Relaxed surfaces of LiBa24Sb6I29 (P1)

Miller indices refer to the conventional cell with roughly a = 13.2 Å, b = 13.2 Å, c = 19.3 Å, alpha = 105.4°, beta = 105.4°, gamma = 70.0°. A slab's termination, or an adsorbate's site, needn't be the most stable one. Unless it was free, the lattice is the bulk crystal's, which may come from another functional.

A (11-2) slab (48 Ba, 58 I, 2 Li and 12 Sb atoms), relaxed in r2SCAN with the first 45 atoms held:
120
Lattice="15.2762 0 0 -0.0382 24.3557 0 0 0 32.5424" pbc="T T F"
I 12.709 14.977 12.345
I 2.515 14.981 12.368
I 7.649 14.946 12.516
Ba 2.538 10.042 13.882
Ba 12.721 10.029 13.898
Ba -0.034 22.193 13.926
Ba 5.05 22.233 13.893
Ba 10.168 22.239 13.893
Ba 5.057 5.719 14.039
Ba 10.211 5.706 14.03
Ba -0.004 5.753 14.036
Ba 7.62 9.931 14.019
Ba 2.516 17.982 14.135
Ba 12.705 17.973 14.117
Ba 7.591 18.052 14.148
Li 8.498 13.637 15.176
I 0.001 8.729 15.986
I 5.015 8.695 16.037
I 10.245 8.655 16.028
I 10.096 16.253 16.038
I 7.617 20.986 16.038
I 12.675 20.926 16.063
I 2.529 20.952 16.057
I 7.636 4.412 16.231
I 2.53 4.436 16.261
I 12.742 4.436 16.261
I 5.066 16.726 16.311
I 15.24 16.768 16.334
I 2.478 12.524 16.472
I 12.814 12.489 16.48
I 5.085 0.214 16.618
I 10.229 0.202 16.633
I 15.269 0.18 16.655
Ba 10.076 11.316 18.434
Ba 5.228 11.375 18.399
Ba -0.002 3.225 18.482
Ba 5.095 3.227 18.48
Ba 10.179 3.223 18.479
Ba 2.501 15.435 18.509
Ba 7.604 15.403 18.498
Ba 12.74 15.392 18.504
Ba 0.013 11.131 18.646
Ba 7.611 23.324 18.744
Ba 2.52 23.319 18.762
Ba 12.701 23.289 18.788
I 7.639 9.661 8.107
I 0.051 21.86 8.134
I 10.078 21.873 8.149
I 5.063 5.221 8.305
I 10.213 5.247 8.312
I 7.6 17.337 8.403
I 12.693 17.342 8.358
I 2.566 17.352 8.374
Ba 12.704 20.58 9.931
Ba 5.264 8.27 10.093
Ba 10.006 8.281 10.107
Ba 2.35 20.439 10.117
Ba 7.773 20.447 10.119
Ba -0.007 8.095 10.152
Ba 2.462 4.175 10.328
Ba 12.801 4.153 10.325
Ba 7.643 4.085 10.36
Ba 15.243 16.365 10.436
Ba 5.07 16.343 10.494
Ba 10.182 16.362 10.461
I -0.017 11.17 11.801
I 7.586 23.466 11.947
I 5.131 11.242 11.974
I 10.12 11.267 12.014
I 2.511 23.439 11.954
I 12.724 23.47 12.01
Sb 2.573 7.107 12.076
Sb 12.696 7.099 12.073
Sb 5.063 19.292 12.125
I 5.02 2.781 12.223
I 10.248 2.768 12.227
Sb 7.634 6.981 12.167
Sb 10.174 19.245 12.214
Sb 15.222 19.233 12.203
I 0.005 2.739 12.308
I -0.006 6.231 20.28
I 5.13 6.178 20.306
I 10.158 6.172 20.325
Sb 12.768 1.922 20.447
I 2.704 9.927 20.393
I 7.633 9.933 20.438
Sb 5.055 14.176 20.412
Sb 2.523 1.923 20.473
Sb 7.621 1.856 20.544
I 12.627 9.924 20.542
Sb 0.013 14.04 20.508
Sb 10.158 14.11 20.479
I 7.59 18.341 20.466
I 12.788 18.303 20.451
I 0.059 21.967 20.738
I 5.013 21.973 20.747
I 10.115 22.05 20.721
I 2.512 18.523 20.787
Li 2.504 21.23 22.016
Ba 7.631 4.782 22.235
Ba 12.743 4.818 22.182
Ba 2.544 4.858 22.171
Ba 12.675 12.867 22.29
Ba 10.175 16.948 22.285
Ba 2.729 12.753 22.424
Ba 7.475 12.802 22.402
Ba 15.222 16.807 22.42
Ba 5.127 16.872 22.407
Ba 4.944 0.745 22.501
Ba 10.359 0.72 22.524
Ba 15.253 0.668 22.674
I 2.575 22.981 24.102
I 5.048 3.723 24.317
I 0.026 3.827 24.293
I 10.205 3.773 24.308
I 5.125 11.413 24.423
I 12.642 15.64 24.413
I 2.535 15.697 24.4
I 7.709 15.746 24.383
I 12.675 23.588 24.44
